Relaxed structures: Cu(111) on TaC(110) (rock salt structure)

The metal film is strained to fit the substrate, and the learned potential PET-MAD placed it. DFT then relaxed the substrate's upper half and the film's two nearest planes, with the rest of the film rigid.

The substrate's slab alone (24 C and 24 Ta atoms), relaxed in r2SCAN+rVV10:
48
Lattice="0 4.4543 0 -12.5986 0 0 0 0 27.185" pbc="T T F"
C -9.448 2.229 5.5
C -6.299 2.229 5.5
C -3.149 2.229 5.5
C 0 2.229 5.5
Ta -9.448 0.002 5.689
Ta -6.299 0.002 5.689
Ta -3.149 0.002 5.689
Ta 0 0.002 5.689
Ta -11.023 2.229 6.975
Ta -7.874 2.229 6.975
Ta -4.724 2.229 6.975
Ta -1.574 2.229 6.975
C -11.023 0.002 7.068
C -7.874 0.002 7.068
C -4.724 0.002 7.068
C -1.574 0.002 7.068
Ta -9.449 0 8.652
Ta -6.299 0 8.652
Ta -3.15 0 8.652
Ta 0 0 8.652
C -9.449 2.227 8.652
C -6.299 2.227 8.652
C -3.15 2.227 8.652
C 0 2.227 8.652
C -11.024 4.453 10.232
C -7.874 4.453 10.232
C -4.724 4.453 10.232
C -1.575 4.453 10.232
Ta -11.024 2.226 10.258
Ta -7.874 2.226 10.258
Ta -4.725 2.226 10.258
Ta -1.575 2.226 10.258
C -9.449 2.227 11.825
C -6.299 2.227 11.825
C -3.15 2.227 11.825
C 0 2.227 11.825
Ta -9.449 0 11.912
Ta -6.299 0 11.912
Ta -3.15 0 11.912
Ta 0 0 11.912
Ta -11.024 2.227 13.204
Ta -7.874 2.227 13.204
Ta -4.725 2.227 13.204
Ta -1.575 2.227 13.204
C -11.024 4.454 13.394
C -7.874 4.454 13.394
C -4.725 4.454 13.394
C -1.575 4.454 13.394

The strained film alone (40 Cu atoms), relaxed in r2SCAN+rVV10:
40
Lattice="0 4.4543 0 -12.5986 0 0 0 0 27.185" pbc="T T F"
Cu -10.286 1.694 15.658
Cu -7.766 1.694 15.658
Cu -5.246 1.694 15.658
Cu -2.727 1.694 15.658
Cu -0.207 1.694 15.658
Cu -11.546 3.922 15.658
Cu -9.026 3.922 15.658
Cu -6.506 3.922 15.658
Cu -3.986 3.922 15.658
Cu -1.467 3.922 15.658
Cu -11.546 0.938 17.682
Cu -9.027 0.938 17.682
Cu -6.507 0.938 17.682
Cu -3.987 0.938 17.682
Cu -1.468 0.938 17.682
Cu -10.287 3.165 17.682
Cu -7.767 3.165 17.682
Cu -5.247 3.165 17.682
Cu -2.728 3.165 17.682
Cu -0.208 3.165 17.682
Cu -10.287 0.182 19.718
Cu -7.767 0.182 19.718
Cu -5.248 0.182 19.718
Cu -2.728 0.182 19.718
Cu -0.208 0.182 19.718
Cu -11.547 2.41 19.718
Cu -9.027 2.41 19.718
Cu -6.507 2.41 19.718
Cu -3.988 2.41 19.718
Cu -1.468 2.41 19.718
Cu -10.287 1.667 21.774
Cu -7.767 1.667 21.774
Cu -5.248 1.667 21.774
Cu -2.728 1.667 21.774
Cu -0.208 1.667 21.774
Cu -11.547 3.894 21.774
Cu -9.027 3.894 21.774
Cu -6.507 3.894 21.774
Cu -3.988 3.894 21.774
Cu -1.468 3.894 21.774
